Relaxed surfaces of Zn2ReCo3AsS7 (P-43m)

Miller indices refer to the conventional cell with roughly a = 9.7 Å. A slab's termination, or an adsorbate's site, needn't be the most stable one. Unless it was free, the lattice is the bulk crystal's, which may come from another functional.

A (100) slab (8 As, 24 Co, 8 Re, 56 S and 16 Zn atoms), relaxed in r2SCAN with the first 56 atoms held:
112
Lattice="9.6979 0 0 0 9.6979 0 0 0 32.566" pbc="T T F"
S 1.375 1.375 12.085
S 3.512 3.512 12.098
S 6.186 6.186 12.098
S 8.323 8.323 12.085
Co 3.653 1.223 12.237
Co 1.223 3.653 12.237
Co 8.475 6.045 12.237
Co 6.045 8.475 12.237
S 5.928 1.021 12.439
S 8.677 3.77 12.439
S 1.021 5.928 12.439
S 3.77 8.677 12.439
Zn 0 0 13.46
Zn 4.849 4.849 13.46
S 3.77 1.021 14.481
S 1.021 3.77 14.481
S 8.677 5.928 14.481
S 5.928 8.677 14.481
Co 6.045 1.223 14.682
Co 8.475 3.653 14.682
Co 1.223 6.045 14.682
Co 3.653 8.475 14.682
S 8.323 1.375 14.835
S 6.186 3.512 14.821
S 3.512 6.186 14.821
S 1.375 8.323 14.835
Zn 2.148 2.148 15.608
Zn 7.549 7.549 15.608
S 6.186 1.362 16.972
As 3.498 3.498 16.958
S 8.336 3.512 16.972
S 1.362 6.186 16.972
As 6.2 6.2 16.958
S 3.512 8.336 16.972
Co 8.475 1.223 17.113
Co 1.223 8.475 17.113
S 1.021 1.021 17.23
S 8.677 8.677 17.23
Re 5.864 3.834 17.293
Re 3.834 5.864 17.293
Zn 4.849 0 18.309
Zn 0 4.849 18.309
Re 3.834 3.834 19.324
Re 5.864 5.864 19.324
S 8.677 1.021 19.387
S 1.021 8.677 19.387
Co 1.223 1.223 19.505
Co 8.475 8.475 19.505
S 3.512 1.362 19.646
S 1.362 3.512 19.646
S 8.336 6.186 19.646
S 6.186 8.336 19.646
As 6.2 3.498 19.659
As 3.498 6.2 19.659
Zn 7.549 2.148 21.009
Zn 2.148 7.549 21.009
As 3.505 3.505 7.136
As 6.193 6.193 7.136
S 6.227 1.427 7.284
S 8.27 3.471 7.284
S 1.427 6.227 7.284
S 3.471 8.27 7.284
S 1.033 1.033 7.578
Co 8.477 1.221 7.627
Co 1.221 8.477 7.627
S 8.665 8.665 7.578
Re 5.9 3.798 7.739
Re 3.798 5.9 7.739
Zn 4.849 0 8.483
Zn 0 4.849 8.483
Re 3.797 3.797 9.587
Re 5.901 5.901 9.587
S 8.692 1.006 9.732
S 1.006 8.692 9.732
Co 1.203 1.203 9.839
Co 8.495 8.495 9.839
S 3.508 1.346 9.932
S 1.346 3.508 9.932
S 8.352 6.19 9.932
S 6.19 8.352 9.932
As 6.162 3.536 10.053
As 3.536 6.162 10.053
Zn 7.545 2.153 11.325
Zn 2.153 7.545 11.325
S 1.388 1.388 21.79
S 3.521 3.521 21.78
S 6.177 6.177 21.78
S 8.31 8.31 21.79
Co 3.678 1.236 21.928
Co 1.236 3.678 21.928
Co 8.461 6.02 21.928
Co 6.02 8.461 21.928
S 5.927 0.979 22.087
S 8.719 3.771 22.087
S 0.979 5.927 22.087
S 3.771 8.719 22.087
Zn 0 0 23.179
Zn 4.849 4.849 23.166
Co 6.119 1.217 24.209
Co 8.481 3.579 24.209
Co 1.217 6.119 24.209
Co 3.579 8.481 24.209
S 3.879 1.089 24.291
S 1.089 3.879 24.291
S 8.609 5.819 24.291
S 5.819 8.609 24.291
S 8.314 1.384 24.425
S 1.384 8.314 24.425
S 6.221 3.477 24.503
S 3.477 6.221 24.503
Zn 3.201 3.201 24.617
Zn 6.497 6.497 24.617

A (100) slab (8 As, 24 Co, 8 Re, 56 S and 16 Zn atoms), relaxed in r2SCAN:
112
Lattice="9.6979 0 0 0 9.6979 0 0 0 33.9157" pbc="T T F"
As 6.138 3.529 7.934
As 3.56 6.169 7.934
S 8.725 0.961 8.382
S 3.387 1.549 8.405
S 6.311 8.149 8.405
S 0.973 8.737 8.382
S 1.385 3.552 8.614
S 8.313 6.146 8.614
Co 1.193 1.242 8.697
Co 8.505 8.456 8.697
Re 3.894 3.937 8.766
Re 5.804 5.761 8.766
Zn 4.849 0 8.866
Zn 7.478 2.312 9.684
Zn 2.22 7.386 9.684
S 1.356 1.4 10.816
S 8.342 8.298 10.816
Co 3.575 1.242 10.916
Co 1.204 3.635 10.92
Co 8.493 6.063 10.92
Co 6.123 8.456 10.916
S 5.952 1.103 10.982
S 3.484 3.497 10.95
S 8.631 3.78 11.042
S 1.067 5.918 11.042
S 6.214 6.201 10.95
S 3.746 8.595 10.982
Zn 0 0 12.164
Zn 4.849 4.849 12.274
S 3.763 0.997 13.107
S 0.995 3.772 13.142
S 8.703 5.925 13.142
S 5.934 8.701 13.107
Co 6.044 1.234 13.316
Co 8.463 3.645 13.321
Co 1.235 6.053 13.321
Co 3.653 8.464 13.316
S 8.321 1.372 13.487
S 6.201 3.493 13.497
S 3.497 6.205 13.497
S 1.377 8.326 13.487
Zn 2.136 2.138 14.244
Zn 7.562 7.56 14.244
S 6.183 1.356 15.608
As 3.5 3.497 15.596
S 8.34 3.511 15.621
S 1.358 6.187 15.621
As 6.198 6.201 15.596
S 3.515 8.342 15.608
Co 8.474 1.22 15.759
Co 1.224 8.478 15.759
S 1.02 1.023 15.88
Re 5.867 3.832 15.95
Re 3.831 5.866 15.95
S 8.678 8.675 15.88
Zn 4.849 0 16.958
Zn 0 4.849 16.958
S 8.675 1.02 18.036
Re 3.832 3.831 17.966
Re 5.866 5.867 17.966
S 1.023 8.678 18.036
Co 1.22 1.224 18.157
Co 8.478 8.474 18.157
S 3.511 1.358 18.295
S 1.356 3.515 18.307
As 6.201 3.5 18.32
As 3.497 6.198 18.32
S 8.342 6.183 18.307
S 6.187 8.34 18.295
Zn 7.56 2.136 19.671
Zn 2.138 7.562 19.671
S 1.372 1.377 20.429
S 3.493 3.497 20.419
S 6.205 6.201 20.419
S 8.326 8.321 20.429
Co 3.645 1.235 20.595
Co 1.234 3.653 20.6
Co 8.464 6.044 20.6
Co 6.053 8.463 20.595
S 5.925 0.995 20.774
S 8.701 3.763 20.809
S 0.997 5.934 20.809
S 3.772 8.703 20.774
Zn 4.849 4.849 21.642
Zn 0 0 21.751
S 3.78 1.067 22.873
S 1.103 3.746 22.934
S 8.595 5.952 22.934
S 5.918 8.631 22.873
Co 6.063 1.204 22.996
S 6.201 3.484 22.966
Co 8.456 3.575 22.999
Co 1.242 6.123 22.999
S 3.497 6.214 22.966
Co 3.635 8.493 22.996
S 8.298 1.356 23.099
S 1.4 8.342 23.099
Zn 2.312 2.22 24.232
Zn 7.386 7.478 24.232
Zn 0 4.849 25.049
Re 5.761 3.894 25.15
Re 3.937 5.804 25.15
Co 8.456 1.193 25.219
Co 1.242 8.505 25.219
S 6.146 1.385 25.302
S 3.552 8.313 25.302
S 0.961 0.973 25.533
S 8.149 3.387 25.511
S 1.549 6.311 25.511
S 8.737 8.725 25.533
As 3.529 3.56 25.982
As 6.169 6.138 25.982

A (110) slab (8 As, 24 Co, 8 Re, 56 S and 16 Zn atoms), relaxed in r2SCAN with the first 52 atoms held:
112
Lattice="9.6979 0 0 0 13.7149 0 0 0 27.1411" pbc="T T F"
Zn 0 0 11.079
Re 3.834 1.436 11.079
S 1.362 1.891 11.079
As 6.2 1.91 11.079
Zn 7.549 3.819 11.079
S 1.375 4.913 11.079
Co 3.653 5.128 11.079
S 5.928 5.414 11.079
Zn 0 6.857 11.079
S 5.928 8.301 11.079
Co 3.653 8.586 11.079
S 1.375 8.802 11.079
Zn 7.549 9.896 11.079
S 1.362 11.824 11.079
As 6.2 11.805 11.079
Re 3.834 12.279 11.079
Re 5.864 0 12.515
S 3.77 6.857 12.523
S 3.512 3.411 12.6
S 3.512 10.304 12.6
Co 1.223 3.41 12.798
Co 6.045 6.857 12.808
Co 1.223 10.305 12.798
As 3.498 0 12.989
S 8.336 0 12.97
S 8.677 3.47 13.023
S 8.323 6.857 13.024
S 8.677 10.245 13.023
Zn 2.148 6.857 14.117
S 6.186 1.52 14.49
Co 8.475 1.719 14.489
S 1.021 1.944 14.549
Zn 4.849 3.429 14.508
S 1.021 4.913 14.467
Co 8.475 5.139 14.527
S 6.186 5.337 14.525
S 6.186 8.378 14.525
Co 8.475 8.576 14.527
S 1.021 8.801 14.467
Zn 4.849 10.286 14.508
S 1.021 11.771 14.549
Co 8.475 11.996 14.489
S 6.186 12.194 14.49
Zn 2.148 0 14.898
S 8.323 0 15.992
S 8.677 3.388 15.992
As 3.498 6.857 16.026
S 8.336 6.857 16.046
S 8.677 10.327 15.992
Co 6.045 0 16.208
Co 1.223 3.448 16.218
Co 1.223 10.267 16.218
S 0.833 2.02 7.516
S 0.833 11.695 7.516
S 6.353 5.344 7.645
S 6.353 8.371 7.645
S 6.256 1.545 7.691
S 0.996 4.995 7.663
S 0.996 8.72 7.663
S 6.256 12.169 7.691
Zn 1.576 0 7.797
Co 8.527 5.189 7.933
Co 8.527 8.526 7.933
Co 8.405 1.769 7.985
Co 8.405 11.946 7.985
Zn 5.298 3.488 8.191
Zn 2.019 6.857 8.247
Zn 5.298 10.227 8.191
As 3.517 0 9.12
S 8.292 0 9.214
S 8.732 3.493 9.168
S 8.314 6.857 9.203
S 8.732 10.222 9.168
Co 1.208 3.435 9.327
Co 1.208 10.28 9.327
Co 6.106 6.857 9.352
Re 5.861 0 9.641
S 3.507 3.413 9.563
S 3.81 6.857 9.584
S 3.507 10.302 9.563
S 3.516 3.47 16.425
S 3.516 10.244 16.425
S 3.786 0 16.498
Re 5.862 6.857 16.475
S 1.45 1.86 17.805
S 1.45 11.855 17.805
Zn 9.649 0 17.919
S 5.926 1.498 17.875
Co 3.673 1.733 17.929
As 6.189 4.888 17.905
As 6.189 8.827 17.905
Co 3.673 11.981 17.929
S 5.926 12.216 17.875
S 1.348 4.974 17.981
Re 3.818 5.433 17.961
Re 3.818 8.282 17.961
S 1.348 8.741 17.981
Zn 7.713 3.042 18.096
Zn 7.713 10.673 18.096
Zn 9.465 6.857 18.186
Re 5.978 6.857 19.205
Co 1.236 3.271 19.344
Co 1.236 10.444 19.344
Co 6.136 0 19.37
S 3.937 0 19.485
S 3.425 3.464 19.482
S 3.425 10.251 19.482
S 8.332 0 19.779
S 8.929 2.734 19.948
S 8.929 10.981 19.948
As 3.669 6.857 20.023
S 8.036 6.857 20.077

A (210) slab (12 As, 36 Co, 12 Re, 84 S and 24 Zn atoms), relaxed in r2SCAN with the first 58 atoms held:
168
Lattice="9.6979 0 0 0 21.6851 0 0 0 27.5311" pbc="T T F"
Zn 0 4.337 11.597
Zn 4.849 15.18 11.597
S 3.512 0.587 11.95
As 3.498 11.447 11.953
S 8.336 11.44 11.972
Co 1.223 0.523 12.137
S 5.928 5.707 12.054
Co 3.653 5.977 12.144
S 1.021 16.575 12.105
Co 8.475 16.808 12.12
S 1.375 6.182 12.212
S 6.186 16.995 12.184
S 8.677 0.508 12.37
Re 5.864 11.297 12.403
Zn 7.549 7.219 12.558
S 3.77 3.88 12.967
S 8.677 14.749 13.018
Zn 2.148 18.309 13.052
S 6.186 19.88 13.146
Co 6.045 3.79 13.237
S 1.362 9.049 13.168
As 6.2 9.03 13.161
Co 1.223 14.621 13.213
Co 8.475 20.069 13.207
Re 3.834 9.48 13.311
S 1.021 20.264 13.335
S 8.323 3.722 13.442
S 3.512 14.56 13.402
Zn 4.849 0 13.766
Zn 0 10.843 13.766
S 3.512 7.126 14.129
S 8.323 17.963 14.089
S 1.021 1.421 14.196
Re 3.834 12.205 14.22
Co 8.475 1.616 14.324
Co 1.223 7.064 14.318
Co 6.045 17.895 14.294
S 6.186 1.805 14.386
S 1.362 12.636 14.363
As 6.2 12.655 14.37
Zn 2.148 3.376 14.479
S 8.677 6.936 14.513
S 3.77 17.805 14.564
Zn 7.549 14.466 14.973
Re 5.864 10.388 15.128
S 8.677 21.177 15.161
S 6.186 4.69 15.347
S 1.375 15.503 15.319
Co 8.475 4.877 15.411
S 1.021 5.11 15.426
Co 3.653 15.708 15.387
Co 1.223 21.162 15.394
S 5.928 15.978 15.477
As 3.498 10.238 15.578
S 8.336 10.245 15.559
S 3.512 21.098 15.581
Zn 4.849 6.506 15.934
Zn 0 17.348 15.934
S 8.034 20.109 7.424
S 5.792 14.07 7.53
As 3.638 20.144 7.463
S 3.252 9.011 7.595
S 1.092 3.602 7.735
S 6.473 4.116 7.736
S 8.671 9.132 8.032
Co 8.624 3.821 8.073
Co 1.212 9.073 8.085
S 1.718 14.58 8.102
Zn 5.195 2.476 8.182
Re 5.967 19.871 8.214
S 3.88 12.048 8.341
Co 3.729 14.168 8.402
Zn 7.127 15.474 8.55
S 8.8 1.802 8.716
Zn 2.158 5.281 8.723
S 1.439 17.731 8.726
As 6.079 17.6 8.841
S 6.323 6.954 8.915
Co 1.239 1.717 9.004
Co 8.495 7.143 9.047
S 1.014 7.206 9.048
Co 5.983 12.428 9.037
S 3.489 1.493 9.064
S 8.252 12.373 9.121
Re 3.726 18.219 9.06
Zn 9.6 19.475 9.204
Zn 4.753 8.634 9.281
S 8.358 5.03 9.815
S 3.548 15.864 9.805
Re 3.837 20.887 9.846
Co 6.126 4.945 9.949
S 0.962 10.135 9.914
Co 1.282 15.729 9.932
S 1.329 21.324 9.941
Co 8.434 10.307 10.024
Zn 2.277 12.089 9.964
S 6.152 10.442 10.057
S 8.699 15.591 10.14
As 6.212 21.33 10.061
S 3.825 4.831 10.155
Zn 7.618 1.473 10.611
Re 5.867 19.048 10.823
S 8.714 8.218 10.899
S 1.401 2.497 11.034
Co 3.648 2.697 11.048
S 6.198 13.338 11.029
S 5.955 2.963 11.114
Co 1.23 8.159 11.092
Co 8.471 13.528 11.081
S 1.049 13.761 11.085
S 3.513 8.088 11.249
S 8.35 18.91 11.187
As 3.491 18.976 11.28
As 3.491 2.625 16.231
S 8.346 2.767 16.337
S 3.51 13.606 16.281
Co 1.228 13.552 16.441
S 5.951 18.719 16.386
S 1.056 7.93 16.493
Co 8.459 8.153 16.461
S 6.169 8.342 16.5
Co 3.659 18.992 16.48
S 1.428 19.196 16.5
Re 5.863 2.622 16.703
S 8.704 13.501 16.661
Zn 7.618 20.177 16.923
As 6.212 0.327 17.422
S 8.674 6.073 17.406
S 3.819 16.869 17.366
Zn 2.27 9.688 17.505
S 6.122 11.253 17.493
Co 8.448 11.439 17.514
S 1.355 0.346 17.569
Co 1.282 5.904 17.619
S 0.958 11.611 17.63
Co 6.112 16.79 17.574
Re 3.841 0.73 17.701
S 3.559 5.73 17.7
S 8.338 16.71 17.731
Zn 9.583 2.112 18.291
Zn 4.761 13.119 18.26
Re 3.687 3.403 18.445
S 8.217 9.379 18.423
Co 5.887 9.242 18.523
S 1.02 14.546 18.481
Co 8.495 14.598 18.495
Co 1.31 19.982 18.496
S 3.559 20.093 18.487
As 6.034 4.034 18.714
S 6.31 14.789 18.661
S 1.411 3.884 18.765
Zn 2.166 16.51 18.843
S 8.843 19.993 18.785
Zn 7.048 6.149 18.962
Co 3.763 7.431 19.076
S 3.807 9.544 19.182
Re 5.968 1.752 19.295
Zn 0.28 8.384 19.269
Co 1.218 12.672 19.447
Co 8.532 18.001 19.41
S 8.669 12.596 19.509
S 6.473 17.774 19.551
S 1.744 6.857 19.708
S 1.068 18.135 19.835
S 3.252 12.679 19.931
S 5.749 7.571 20.014
As 3.658 1.495 20.083
S 8.032 1.541 20.085

A (210) slab (12 As, 36 Co, 12 Re, 84 S and 24 Zn atoms), relaxed in r2SCAN with the first 58 atoms held:
168
Lattice="9.6979 0 0 0 21.6851 0 0 0 27.5311" pbc="T T F"
Zn 0 4.337 11.597
Zn 4.849 15.18 11.597
S 3.512 0.587 11.95
As 3.498 11.447 11.953
S 8.336 11.44 11.972
Co 1.223 0.523 12.137
S 5.928 5.707 12.054
Co 3.653 5.977 12.144
S 1.021 16.575 12.105
Co 8.475 16.808 12.12
S 1.375 6.182 12.212
S 6.186 16.995 12.184
S 8.677 0.508 12.37
Re 5.864 11.297 12.403
Zn 7.549 7.219 12.558
S 3.77 3.88 12.967
S 8.677 14.749 13.018
Zn 2.148 18.309 13.052
S 6.186 19.88 13.146
Co 6.045 3.79 13.237
S 1.362 9.049 13.168
As 6.2 9.03 13.161
Co 1.223 14.621 13.213
Co 8.475 20.069 13.207
Re 3.834 9.48 13.311
S 1.021 20.264 13.335
S 8.323 3.722 13.442
S 3.512 14.56 13.402
Zn 4.849 0 13.766
Zn 0 10.843 13.766
S 3.512 7.126 14.129
S 8.323 17.963 14.089
S 1.021 1.421 14.196
Re 3.834 12.205 14.22
Co 8.475 1.616 14.324
Co 1.223 7.064 14.318
Co 6.045 17.895 14.294
S 6.186 1.805 14.386
S 1.362 12.636 14.363
As 6.2 12.655 14.37
Zn 2.148 3.376 14.479
S 8.677 6.936 14.513
S 3.77 17.805 14.564
Zn 7.549 14.466 14.973
Re 5.864 10.388 15.128
S 8.677 21.177 15.161
S 6.186 4.69 15.347
S 1.375 15.503 15.319
Co 8.475 4.877 15.411
S 1.021 5.11 15.426
Co 3.653 15.708 15.387
Co 1.223 21.162 15.394
S 5.928 15.978 15.477
As 3.498 10.238 15.578
S 8.336 10.245 15.559
S 3.512 21.098 15.581
Zn 4.849 6.506 15.934
Zn 0 17.348 15.934
S 8.031 20.106 7.424
S 5.815 14.067 7.504
As 3.64 20.139 7.467
S 3.266 9.1 7.614
S 1.091 3.597 7.727
S 6.475 4.122 7.737
S 8.674 9.139 8.024
Co 8.623 3.822 8.076
Co 1.217 9.094 8.085
S 1.708 14.644 8.067
Zn 5.191 2.49 8.187
Re 5.969 19.869 8.22
Co 3.72 14.231 8.333
S 3.852 12.112 8.394
Zn 7.138 15.472 8.53
S 8.8 1.794 8.697
Zn 2.148 5.272 8.726
S 1.431 17.746 8.731
As 6.074 17.594 8.838
S 6.323 6.959 8.914
Co 1.238 1.718 9.002
Co 8.499 7.149 9.05
S 1.019 7.216 9.038
Co 5.996 12.425 9.036
S 3.489 1.496 9.065
S 8.255 12.374 9.122
Re 3.719 18.212 9.06
Zn 9.599 19.494 9.215
Zn 4.758 8.638 9.284
S 8.363 5.041 9.817
S 3.538 15.854 9.797
Re 3.839 20.887 9.845
Co 6.127 4.95 9.948
S 0.958 10.129 9.924
Co 1.273 15.734 9.931
S 1.329 21.328 9.944
Co 8.437 10.305 10.024
Zn 2.247 12.076 9.999
S 6.158 10.444 10.056
S 8.693 15.595 10.139
As 6.213 21.328 10.069
S 3.823 4.831 10.155
Zn 7.627 1.475 10.6
Re 5.867 19.043 10.821
S 8.714 8.218 10.901
S 1.4 2.501 11.035
Co 3.649 2.698 11.048
S 6.198 13.335 11.027
S 5.959 2.964 11.11
Co 1.23 8.158 11.093
Co 8.47 13.53 11.08
S 1.044 13.766 11.078
S 3.514 8.088 11.249
S 8.349 18.911 11.188
As 3.491 18.977 11.278
As 3.49 2.629 16.233
S 8.346 2.767 16.337
S 3.511 13.606 16.282
Co 1.228 13.552 16.442
S 5.952 18.72 16.387
S 1.057 7.929 16.492
Co 8.459 8.153 16.46
S 6.169 8.342 16.5
Co 3.659 18.992 16.479
S 1.427 19.196 16.501
Re 5.863 2.622 16.704
S 8.704 13.5 16.66
Zn 7.617 20.18 16.925
As 6.209 0.328 17.425
S 8.674 6.073 17.406
S 3.819 16.869 17.366
Zn 2.273 9.683 17.508
S 6.122 11.252 17.493
Co 8.448 11.438 17.514
S 1.355 0.346 17.569
Co 1.285 5.904 17.616
S 0.96 11.609 17.63
Co 6.113 16.79 17.573
Re 3.837 0.731 17.7
S 3.554 5.732 17.7
S 8.339 16.708 17.73
Zn 9.585 2.119 18.294
Zn 4.762 13.116 18.26
Re 3.694 3.4 18.449
S 8.215 9.377 18.422
Co 5.888 9.241 18.523
S 1.02 14.546 18.481
Co 8.495 14.597 18.495
Co 1.307 19.983 18.497
S 3.555 20.091 18.485
As 6.041 4.034 18.714
S 6.311 14.788 18.66
S 1.417 3.886 18.764
Zn 2.166 16.511 18.844
S 8.84 19.995 18.789
Zn 7.053 6.151 18.964
Co 3.762 7.433 19.079
S 3.807 9.545 19.186
Re 5.966 1.752 19.297
Zn 0.268 8.374 19.276
Co 1.219 12.673 19.446
Co 8.535 17.998 19.409
S 8.67 12.596 19.509
S 6.477 17.768 19.55
S 1.74 6.856 19.709
S 1.066 18.134 19.839
S 3.252 12.682 19.932
S 5.751 7.569 20.016
As 3.654 1.492 20.083
S 8.034 1.542 20.081

A (111) slab (8 As, 24 Co, 8 Re, 56 S and 16 Zn atoms), relaxed in r2SCAN with the first 44 atoms held:
112
Lattice="13.7149 0 0 6.8574 11.8774 0 0 0 25.3746" pbc="T T F"
S 13.715 3.939 11.226
S 6.857 3.959 11.175
S 10.269 9.908 11.226
S 17.161 9.908 11.226
S 11.771 6.796 11.313
S 15.659 6.796 11.313
S 13.715 10.163 11.313
S 5.414 0.881 11.38
S 8.301 0.881 11.38
S 3.47 4.248 11.38
S 10.245 4.248 11.38
S 4.913 6.749 11.38
S 8.801 6.749 11.38
As 1.91 1.103 11.537
As 11.805 1.103 11.537
As 6.857 9.672 11.537
Zn 13.715 7.918 11.679
Zn 3.819 2.205 12.316
Zn 9.896 2.205 12.316
Zn 6.857 7.468 12.316
Re 0 0 12.516
Co 10.305 5.95 12.859
Co 17.125 5.95 12.859
Co 13.715 11.856 12.859
Zn 6.857 3.959 13.556
Zn 13.715 3.959 13.556
Zn 10.286 9.898 13.556
Zn 17.144 9.898 13.556
As 13.715 7.918 14.016
S 13.715 1.756 14.314
S 11.824 5.071 14.343
S 15.606 5.071 14.343
S 10.304 7.704 14.343
S 17.126 7.704 14.343
S 8.378 11 14.314
S 12.194 10.979 14.343
S 15.235 10.979 14.343
S 19.052 11 14.314
S 6.857 1.714 14.35
S 4.913 5.082 14.35
S 8.802 5.082 14.35
S 3.47 2.003 14.554
S 10.245 2.003 14.554
S 6.857 7.871 14.554
Co 13.715 3.935 7.607
Co 10.266 9.91 7.607
Co 17.164 9.91 7.607
As 0 0 8.268
Zn 3.503 2.022 8.459
Zn 10.212 2.022 8.459
Zn 6.857 7.833 8.459
Zn 13.715 7.918 8.469
S 5.35 3.089 8.747
S 8.365 3.089 8.747
S 6.857 5.7 8.747
S 12.187 3.053 8.783
S 15.243 3.053 8.783
S 13.715 5.706 8.775
S 8.737 9.027 8.783
S 11.799 9.024 8.775
S 15.631 9.024 8.775
S 18.692 9.027 8.783
S 10.265 11.674 8.783
S 17.164 11.674 8.783
S 6.857 0.006 8.894
S 3.434 5.936 8.894
S 10.281 5.936 8.894
Re 13.715 1.632 10.143
Co 6.857 1.958 10.054
Co 11.962 4.941 10.068
Co 15.467 4.941 10.068
Co 5.125 4.959 10.054
Co 8.59 4.959 10.054
Co 10.26 7.889 10.068
Co 17.17 7.889 10.068
Co 12.013 10.925 10.068
Co 15.417 10.925 10.068
Re 8.271 11.061 10.143
Re 19.159 11.061 10.143
Co 1.738 1.004 15.637
Co 11.977 1.004 15.637
Co 6.857 9.87 15.637
Co 5.155 1.002 15.661
Co 8.56 1.002 15.661
Co 3.445 3.963 15.661
Co 10.27 3.963 15.661
Co 5.148 6.912 15.661
Co 8.567 6.912 15.661
Re 12.257 7.077 15.775
Re 15.173 7.077 15.775
Re 13.715 9.602 15.775
S 0 0 16.799
Zn 13.715 3.292 16.789
Zn 6.857 3.959 16.79
S 10.289 5.94 16.825
S 17.141 5.94 16.825
Zn 9.708 10.232 16.789
Zn 17.722 10.232 16.789
S 13.715 11.874 16.825
S 4.983 2.877 16.924
S 8.732 2.877 16.924
S 6.857 6.124 16.924
S 3.469 0.375 17.011
S 10.246 0.375 17.011
S 2.059 2.817 17.011
S 11.656 2.817 17.011
S 5.447 8.686 17.011
S 8.267 8.686 17.011
As 13.715 5.662 17.248
As 11.761 9.046 17.248
As 15.668 9.046 17.248
Re 13.715 7.918 17.885
